Relaxed structures from a DFT study of Fe on Al's site at the threading edge (a-type) dislocation in AlN (P63mc)

They can include metastable forms and reference structures, such as a clean host or a free molecule. Learned potentials proposed many of the starting structures, and made any amorphous part.

The defect in the dipole's cell (Al339FeN340, net moment 5 μB), relaxed in r2SCAN:
680
Lattice="26.4386 0 -0.0002 1.6211 26.9622 -0.0001 0 0 9.9566" pbc="T T T"
Al 21.074 19.125 0.009
Al 18.096 19.389 -0.001
Fe 20.083 21.97 0.012
N 8.998 9.064 1.821
N 22.237 16.192 1.837
N 23.615 18.951 1.827
N 18.886 0.207 1.901
N 22.157 0.151 1.9
N 25.451 0.237 1.899
N 2.341 0.407 1.897
N 15.557 0.399 1.899
N 5.665 0.586 1.898
N 12.243 0.587 1.899
N 8.956 0.671 1.9
N 20.548 2.827 1.895
N 23.781 2.824 1.895
N 0.611 2.917 1.896
N 17.299 2.919 1.898
N 3.927 3.087 1.897
N 13.992 3.103 1.899
N 7.288 3.3 1.9
N 10.639 3.314 1.901
N 18.995 5.53 1.893
N 22.174 5.479 1.891
N 25.36 5.509 1.892
N 2.145 5.627 1.897
N 15.787 5.661 1.899
N 5.437 5.843 1.905
N 12.5 5.886 1.907
N 8.985 6.252 1.932
N 20.66 8.194 1.883
N 23.724 8.174 1.883
N 17.621 8.307 1.885
N 26.781 8.255 1.882
N 3.346 8.439 1.88
N 14.641 8.5 1.881
N 6.228 8.728 1.857
N 11.775 8.78 1.856
N 22.205 10.877 1.874
N 25.194 10.914 1.874
N 19.228 10.977 1.877
N 1.704 11.094 1.876
N 16.298 11.184 1.881
N 4.608 11.35 1.872
N 13.394 11.409 1.873
N 7.5 11.614 1.858
N 10.494 11.633 1.858
N 20.743 13.621 1.867
N 23.697 13.563 1.862
N 26.617 13.744 1.871
N 17.847 13.877 1.881
N 3.08 14.003 1.875
N 14.926 14.076 1.878
N 6.004 14.226 1.871
N 8.998 14.312 1.869
N 11.995 14.258 1.872
N 25.116 16.364 1.858
N 19.397 16.568 1.882
N 1.553 16.659 1.876
N 16.462 16.753 1.88
N 4.49 16.867 1.876
N 13.509 16.912 1.878
N 7.485 16.979 1.876
N 10.506 16.993 1.877
N 21.054 19.234 1.882
N 26.378 19.302 1.871
N 18.087 19.411 1.881
N 2.884 19.499 1.878
N 5.913 19.624 1.881
N 15.097 19.561 1.883
N 8.982 19.678 1.882
N 12.053 19.656 1.883
N 24.026 21.767 1.901
N 20.006 22.003 1.862
N 27.366 22.028 1.892
N 4.166 22.201 1.89
N 16.868 22.152 1.892
N 7.364 22.307 1.889
N 10.539 22.335 1.889
N 13.702 22.281 1.89
N 22.12 24.424 1.911
N 25.475 24.502 1.903
N 2.386 24.702 1.896
N 18.732 24.672 1.903
N 15.432 24.85 1.896
N 5.686 24.87 1.894
N 8.944 24.968 1.894
N 12.18 24.962 1.895
Al 18.413 21.183 2.442
Al 18.909 2.018 2.474
Al 22.161 1.963 2.475
Al 25.431 2.038 2.475
Al 2.3 2.2 2.476
Al 15.609 2.196 2.476
Al 5.637 2.387 2.476
Al 12.283 2.393 2.476
Al 8.964 2.485 2.476
Al 20.573 4.626 2.477
Al 23.772 4.623 2.477
Al 0.556 4.711 2.478
Al 17.364 4.72 2.478
Al 3.828 4.874 2.481
Al 14.102 4.895 2.48
Al 7.18 5.087 2.503
Al 10.741 5.11 2.497
Al 19.104 7.327 2.481
Al 22.187 7.274 2.479
Al 25.278 7.304 2.48
Al 1.912 7.418 2.482
Al 16.056 7.456 2.483
Al 4.916 7.609 2.485
Al 13.075 7.651 2.485
Al 7.755 7.918 2.489
Al 10.266 7.954 2.495
Al 20.69 9.984 2.479
Al 23.71 9.962 2.478
Al 26.721 10.046 2.479
Al 17.701 10.105 2.481
Al 3.24 10.236 2.478
Al 14.766 10.303 2.478
Al 6.142 10.506 2.474
Al 11.868 10.552 2.475
Al 9.002 10.763 2.473
Al 22.206 12.653 2.475
Al 25.202 12.691 2.475
Al 19.23 12.763 2.478
Al 1.702 12.886 2.475
Al 16.323 12.988 2.477
Al 4.609 13.139 2.475
Al 13.406 13.196 2.477
Al 7.521 13.365 2.478
Al 10.484 13.383 2.478
Al 23.717 15.317 2.471
Al 20.726 15.387 2.476
Al 26.632 15.525 2.473
Al 17.866 15.683 2.477
Al 3.084 15.796 2.476
Al 14.939 15.869 2.478
Al 6.016 16 2.478
Al 11.988 16.032 2.478
Al 8.999 16.082 2.478
Al 22.244 17.906 2.454
Al 25.084 18.128 2.465
Al 19.508 18.389 2.475
Al 1.475 18.453 2.476
Al 16.548 18.546 2.478
Al 4.433 18.652 2.476
Al 13.549 18.697 2.476
Al 7.461 18.76 2.476
Al 10.512 18.774 2.476
Al 22.671 20.459 2.45
Al 25.827 21.032 2.458
Al 2.608 21.269 2.467
Al 15.248 21.346 2.469
Al 5.796 21.406 2.472
Al 12.106 21.442 2.474
Al 8.959 21.463 2.473
Al 23.829 23.581 2.468
Al 20.359 23.722 2.453
Al 27.207 23.808 2.47
Al 17.033 23.939 2.466
Al 4.077 23.985 2.471
Al 7.336 24.095 2.473
Al 10.559 24.125 2.473
Al 13.778 24.071 2.472
Al 22.134 26.265 2.472
Al 25.44 26.315 2.472
Al 2.334 26.492 2.474
Al 18.8 26.463 2.469
Al 15.483 26.646 2.473
Al 5.657 26.663 2.473
Al 8.945 26.768 2.473
Al 12.204 26.762 2.473
N 7.722 7.834 4.343
N 10.296 7.855 4.345
N 9.005 10.733 4.33
N 23.724 15.292 4.344
N 22.233 17.855 4.313
N 25.076 18.108 4.335
N 18.907 2.04 4.387
N 22.161 1.981 4.386
N 25.433 2.063 4.385
N 2.303 2.23 4.386
N 15.608 2.223 4.387
N 5.643 2.416 4.39
N 12.28 2.418 4.391
N 8.965 2.508 4.391
N 20.574 4.638 4.381
N 23.772 4.636 4.38
N 0.554 4.729 4.381
N 17.368 4.733 4.383
N 3.825 4.896 4.386
N 14.107 4.914 4.388
N 7.202 5.123 4.394
N 10.731 5.138 4.395
N 19.109 7.324 4.373
N 22.187 7.274 4.372
N 25.275 7.304 4.372
N 1.9 7.412 4.37
N 16.071 7.444 4.371
N 4.887 7.586 4.364
N 13.109 7.623 4.365
N 20.686 9.973 4.367
N 23.712 9.954 4.366
N 26.727 10.033 4.366
N 17.695 10.087 4.368
N 3.247 10.217 4.365
N 14.762 10.28 4.368
N 6.148 10.479 4.356
N 11.866 10.522 4.355
N 22.203 12.638 4.36
N 19.214 12.74 4.364
N 25.214 12.674 4.359
N 1.719 12.866 4.364
N 16.309 12.965 4.369
N 4.625 13.118 4.363
N 13.394 13.174 4.364
N 7.531 13.345 4.353
N 10.479 13.363 4.353
N 20.708 15.356 4.352
N 26.645 15.507 4.357
N 17.855 15.659 4.369
N 3.096 15.776 4.365
N 14.93 15.851 4.369
N 6.025 15.986 4.363
N 11.981 16.018 4.364
N 9 16.07 4.362
N 1.468 18.435 4.365
N 19.5 18.356 4.367
N 16.552 18.536 4.373
N 4.431 18.643 4.37
N 13.549 18.689 4.372
N 7.46 18.756 4.37
N 10.511 18.77 4.371
N 22.62 20.536 4.381
N 25.801 21.042 4.391
N 18.414 21.187 4.368
N 2.596 21.277 4.384
N 15.254 21.349 4.379
N 5.791 21.415 4.38
N 12.108 21.447 4.379
N 8.958 21.47 4.378
N 23.824 23.602 4.397
N 20.361 23.757 4.378
N 27.203 23.833 4.387
N 4.076 24.008 4.384
N 17.034 23.96 4.387
N 7.337 24.114 4.383
N 10.56 24.141 4.383
N 13.779 24.087 4.384
N 22.131 26.284 4.393
N 25.441 26.341 4.389
N 2.337 26.523 4.386
N 18.799 26.498 4.384
N 5.661 26.692 4.386
N 15.481 26.673 4.388
N 8.948 26.79 4.386
N 12.203 26.784 4.387
Al 5.427 5.852 4.941
Al 12.515 5.892 4.939
Al 8.992 6.309 4.862
Al 9.001 9.005 4.943
Al 18.883 0.236 4.964
Al 22.157 0.175 4.962
Al 25.455 0.266 4.962
Al 2.344 0.438 4.963
Al 15.553 0.43 4.965
Al 5.667 0.611 4.962
Al 12.241 0.61 4.962
Al 8.957 0.691 4.961
Al 20.548 2.846 4.963
Al 23.782 2.845 4.962
Al 0.612 2.943 4.962
Al 17.298 2.942 4.962
Al 3.928 3.114 4.96
Al 13.993 3.128 4.96
Al 7.29 3.329 4.954
Al 10.639 3.338 4.954
Al 18.999 5.539 4.961
Al 22.175 5.489 4.962
Al 25.358 5.521 4.961
Al 2.136 5.64 4.957
Al 15.798 5.67 4.957
Al 20.661 8.19 4.966
Al 23.724 8.172 4.965
Al 17.624 8.298 4.966
Al 26.779 8.25 4.965
Al 3.341 8.426 4.965
Al 14.648 8.482 4.965
Al 6.232 8.695 4.956
Al 11.771 8.741 4.957
Al 22.204 10.867 4.967
Al 25.202 10.902 4.967
Al 19.219 10.961 4.968
Al 1.716 11.077 4.965
Al 16.289 11.163 4.966
Al 4.622 11.328 4.963
Al 13.383 11.384 4.965
Al 7.514 11.585 4.962
Al 10.486 11.604 4.962
Al 23.703 13.546 4.967
Al 20.731 13.6 4.968
Al 26.632 13.726 4.964
Al 17.833 13.853 4.965
Al 3.098 13.98 4.964
Al 14.913 14.054 4.967
Al 6.019 14.206 4.965
Al 11.983 14.238 4.966
Al 9 14.296 4.964
Al 22.233 16.167 4.961
Al 25.117 16.347 4.962
Al 19.39 16.534 4.964
Al 1.562 16.637 4.965
Al 16.457 16.734 4.97
Al 4.498 16.851 4.968
Al 13.502 16.897 4.969
Al 7.489 16.969 4.967
Al 10.504 16.983 4.967
Al 23.569 18.924 4.952
Al 21.086 19.125 4.986
Al 26.346 19.276 4.969
Al 18.107 19.396 4.978
Al 2.869 19.487 4.971
Al 5.908 19.621 4.969
Al 15.102 19.552 4.972
Al 8.98 19.677 4.968
Al 12.054 19.652 4.969
Al 24.014 21.775 4.962
Al 27.355 22.041 4.966
Al 4.161 22.215 4.967
Al 16.862 22.167 4.971
Al 7.363 22.318 4.966
Al 10.54 22.343 4.966
Al 13.705 22.289 4.968
Al 22.123 24.454 4.965
Al 25.478 24.531 4.963
Al 2.387 24.73 4.965
Al 18.714 24.719 4.971
Al 5.688 24.894 4.965
Al 15.428 24.873 4.967
Al 8.946 24.986 4.964
Al 12.18 24.978 4.964
Al 19.89 22.105 5.068
N 6.228 8.728 6.836
N 11.775 8.78 6.835
N 8.998 9.064 6.799
N 7.5 11.614 6.836
N 10.494 11.634 6.836
N 20.743 13.621 6.846
N 23.697 13.562 6.841
N 26.617 13.745 6.849
N 6.004 14.226 6.849
N 8.998 14.312 6.847
N 22.238 16.191 6.817
N 25.115 16.366 6.836
N 23.612 18.959 6.813
N 26.377 19.302 6.849
N 18.885 0.207 6.88
N 22.156 0.151 6.877
N 25.451 0.237 6.877
N 2.341 0.407 6.875
N 15.558 0.4 6.877
N 5.665 0.586 6.876
N 12.243 0.587 6.878
N 8.956 0.671 6.878
N 20.548 2.827 6.874
N 23.78 2.824 6.873
N 0.611 2.917 6.874
N 17.299 2.92 6.876
N 3.927 3.087 6.876
N 13.992 3.103 6.877
N 7.288 3.3 6.879
N 10.639 3.314 6.88
N 18.995 5.53 6.872
N 22.174 5.479 6.869
N 25.36 5.509 6.87
N 2.145 5.627 6.875
N 15.787 5.661 6.877
N 5.437 5.843 6.883
N 12.5 5.886 6.885
N 8.985 6.252 6.91
N 20.66 8.194 6.862
N 23.724 8.174 6.861
N 17.621 8.307 6.863
N 26.781 8.255 6.861
N 3.346 8.439 6.858
N 14.641 8.5 6.86
N 22.205 10.877 6.853
N 25.195 10.914 6.852
N 19.228 10.977 6.856
N 1.704 11.094 6.855
N 16.298 11.184 6.859
N 4.608 11.35 6.85
N 13.394 11.409 6.851
N 17.847 13.877 6.859
N 3.08 14.003 6.854
N 14.926 14.076 6.856
N 11.994 14.258 6.85
N 19.396 16.566 6.859
N 1.553 16.659 6.854
N 16.462 16.754 6.858
N 4.49 16.867 6.854
N 13.509 16.913 6.857
N 7.485 16.979 6.854
N 10.506 16.993 6.855
N 21.054 19.22 6.856
N 18.089 19.414 6.855
N 2.884 19.499 6.856
N 5.913 19.624 6.859
N 15.097 19.562 6.862
N 8.982 19.678 6.86
N 12.053 19.656 6.861
N 24.02 21.767 6.882
N 20.018 21.994 6.854
N 27.363 22.027 6.872
N 4.165 22.201 6.869
N 16.869 22.153 6.866
N 7.364 22.307 6.868
N 10.539 22.334 6.868
N 13.704 22.281 6.868
N 22.119 24.424 6.884
N 25.474 24.502 6.881
N 2.386 24.701 6.874
N 18.727 24.678 6.876
N 5.686 24.87 6.873
N 15.431 24.85 6.875
N 8.944 24.968 6.873
N 12.18 24.962 6.873
Al 23.717 15.317 7.45
Al 22.244 17.905 7.432
Al 25.082 18.13 7.443
Al 22.63 20.47 7.411
Al 25.819 21.032 7.435
Al 18.426 21.188 7.441
Al 2.606 21.269 7.445
Al 5.796 21.405 7.45
Al 23.825 23.582 7.444
Al 20.357 23.708 7.444
Al 27.206 23.808 7.448
Al 17.033 23.938 7.448
Al 4.077 23.985 7.45
Al 22.133 26.263 7.45
Al 25.439 26.315 7.45
Al 18.909 2.018 7.454
Al 22.161 1.962 7.452
Al 25.43 2.038 7.453
Al 2.3 2.2 7.454
Al 15.609 2.196 7.455
Al 5.637 2.387 7.454
Al 12.283 2.393 7.454
Al 8.964 2.485 7.454
Al 20.573 4.626 7.455
Al 23.772 4.622 7.455
Al 0.556 4.711 7.456
Al 17.364 4.72 7.456
Al 3.828 4.874 7.459
Al 14.102 4.895 7.459
Al 7.18 5.087 7.481
Al 10.741 5.11 7.476
Al 19.104 7.327 7.459
Al 22.187 7.274 7.457
Al 25.278 7.304 7.458
Al 1.912 7.418 7.461
Al 16.056 7.456 7.461
Al 4.916 7.609 7.463
Al 13.075 7.651 7.463
Al 7.755 7.918 7.467
Al 10.266 7.954 7.473
Al 20.69 9.984 7.457
Al 23.71 9.962 7.456
Al 26.721 10.046 7.457
Al 17.701 10.105 7.459
Al 3.24 10.236 7.456
Al 14.766 10.303 7.457
Al 6.142 10.506 7.452
Al 11.868 10.552 7.453
Al 9.002 10.763 7.451
Al 22.206 12.653 7.453
Al 25.202 12.691 7.454
Al 19.23 12.762 7.457
Al 1.702 12.886 7.454
Al 16.322 12.988 7.455
Al 4.609 13.14 7.453
Al 13.406 13.196 7.455
Al 7.521 13.365 7.456
Al 10.484 13.383 7.456
Al 20.726 15.387 7.453
Al 26.632 15.526 7.451
Al 17.865 15.682 7.455
Al 3.083 15.796 7.454
Al 14.939 15.869 7.456
Al 6.016 16 7.456
Al 11.988 16.032 7.457
Al 8.999 16.082 7.456
Al 19.507 18.388 7.451
Al 1.474 18.453 7.454
Al 16.55 18.548 7.456
Al 4.433 18.652 7.455
Al 13.55 18.698 7.455
Al 7.461 18.76 7.455
Al 10.512 18.774 7.455
Al 15.251 21.347 7.452
Al 12.106 21.442 7.452
Al 8.959 21.463 7.452
Al 7.336 24.095 7.451
Al 10.559 24.125 7.452
Al 13.777 24.071 7.451
Al 2.334 26.492 7.452
Al 18.8 26.461 7.457
Al 15.484 26.646 7.452
Al 5.657 26.663 7.451
Al 8.945 26.767 7.452
Al 12.204 26.762 7.452
N 25.275 7.305 9.35
N 1.9 7.412 9.348
N 16.071 7.443 9.349
N 4.887 7.586 9.342
N 13.109 7.622 9.343
N 7.722 7.834 9.322
N 10.296 7.855 9.323
N 20.686 9.973 9.345
N 23.712 9.954 9.344
N 26.727 10.034 9.344
N 17.695 10.086 9.347
N 3.247 10.217 9.344
N 14.762 10.28 9.346
N 6.148 10.479 9.334
N 11.866 10.521 9.334
N 9.005 10.733 9.308
N 22.203 12.639 9.338
N 19.214 12.739 9.342
N 25.214 12.674 9.337
N 1.719 12.866 9.342
N 16.309 12.964 9.347
N 4.625 13.118 9.341
N 13.393 13.173 9.343
N 7.531 13.345 9.331
N 10.479 13.363 9.332
N 23.723 15.294 9.323
N 20.707 15.356 9.33
N 26.643 15.508 9.336
N 17.853 15.656 9.347
N 3.095 15.776 9.343
N 14.927 15.848 9.347
N 6.025 15.986 9.341
N 11.981 16.018 9.343
N 9 16.07 9.341
N 22.227 17.859 9.293
N 25.072 18.111 9.313
N 19.493 18.35 9.346
N 1.466 18.435 9.344
N 4.43 18.643 9.348
N 7.46 18.756 9.349
N 10.51 18.77 9.349
N 18.377 21.16 9.345
N 18.906 2.038 9.365
N 22.164 1.985 9.364
N 25.433 2.064 9.363
N 2.303 2.23 9.364
N 15.608 2.22 9.366
N 5.643 2.416 9.369
N 12.28 2.418 9.37
N 8.965 2.508 9.369
N 20.574 4.638 9.359
N 23.772 4.637 9.358
N 0.554 4.729 9.36
N 17.367 4.732 9.362
N 3.825 4.897 9.364
N 14.107 4.913 9.366
N 7.202 5.123 9.372
N 10.731 5.138 9.373
N 19.109 7.324 9.351
N 22.187 7.274 9.351
N 16.545 18.526 9.351
N 13.547 18.689 9.351
N 22.589 20.553 9.358
N 25.795 21.042 9.369
N 2.594 21.277 9.362
N 5.791 21.414 9.358
N 12.107 21.448 9.357
N 15.251 21.351 9.361
N 8.958 21.47 9.357
N 23.825 23.608 9.376
N 20.385 23.806 9.356
N 27.203 23.833 9.365
N 4.076 24.008 9.363
N 17.036 23.957 9.366
N 7.337 24.114 9.361
N 10.56 24.141 9.361
N 13.779 24.088 9.363
N 22.14 26.295 9.371
N 25.443 26.343 9.367
N 2.337 26.523 9.364
N 18.798 26.486 9.37
N 5.661 26.692 9.365
N 15.481 26.671 9.367
N 8.948 26.79 9.365
N 12.203 26.784 9.365
Al 8.992 6.309 9.84
Al 18.882 0.231 9.939
Al 22.161 0.18 9.94
Al 25.456 0.267 9.94
Al 2.344 0.439 9.941
Al 15.556 0.423 9.942
Al 5.667 0.611 9.94
Al 12.242 0.609 9.94
Al 8.957 0.69 9.939
Al 20.548 2.845 9.941
Al 23.784 2.846 9.94
Al 0.613 2.943 9.94
Al 17.298 2.941 9.94
Al 3.928 3.114 9.938
Al 13.993 3.126 9.938
Al 7.29 3.328 9.932
Al 10.639 3.338 9.932
Al 18.999 5.539 9.94
Al 22.175 5.489 9.941
Al 25.358 5.522 9.939
Al 2.136 5.64 9.936
Al 15.798 5.669 9.935
Al 5.427 5.852 9.92
Al 12.516 5.892 9.918
Al 20.661 8.19 9.944
Al 23.724 8.173 9.943
Al 17.624 8.298 9.944
Al 26.779 8.251 9.943
Al 3.341 8.426 9.943
Al 14.648 8.482 9.944
Al 6.232 8.695 9.935
Al 11.771 8.741 9.935
Al 9.001 9.005 9.921
Al 22.204 10.867 9.945
Al 25.201 10.903 9.945
Al 19.219 10.96 9.946
Al 1.716 11.078 9.944
Al 16.288 11.162 9.944
Al 4.622 11.328 9.941
Al 13.383 11.384 9.943
Al 7.514 11.585 9.94
Al 10.485 11.604 9.941
Al 23.703 13.547 9.945
Al 20.731 13.6 9.946
Al 26.631 13.727 9.942
Al 17.833 13.852 9.943
Al 3.097 13.981 9.942
Al 14.912 14.053 9.945
Al 6.019 14.206 9.943
Al 11.983 14.238 9.944
Al 8.999 14.296 9.942
Al 22.232 16.169 9.939
Al 25.116 16.349 9.94
Al 19.388 16.531 9.942
Al 1.561 16.638 9.943
Al 16.454 16.73 9.948
Al 4.498 16.851 9.946
Al 13.501 16.896 9.947
Al 7.488 16.969 9.945
Al 10.503 16.983 9.946
Al 23.562 18.928 9.924
Al 26.343 19.276 9.947
Al 2.867 19.487 9.949
Al 5.907 19.621 9.947
Al 15.101 19.552 9.949
Al 8.98 19.677 9.946
Al 12.053 19.652 9.947
Al 24.01 21.781 9.936
Al 27.353 22.041 9.943
Al 4.16 22.215 9.945
Al 16.876 22.162 9.949
Al 7.363 22.318 9.944
Al 10.539 22.343 9.945
Al 13.706 22.289 9.946
Al 22.129 24.468 9.944
Al 25.479 24.533 9.941
Al 2.387 24.73 9.943
Al 18.733 24.687 9.95
Al 5.688 24.894 9.943
Al 15.432 24.869 9.943
Al 8.946 24.986 9.942
Al 12.18 24.978 9.943
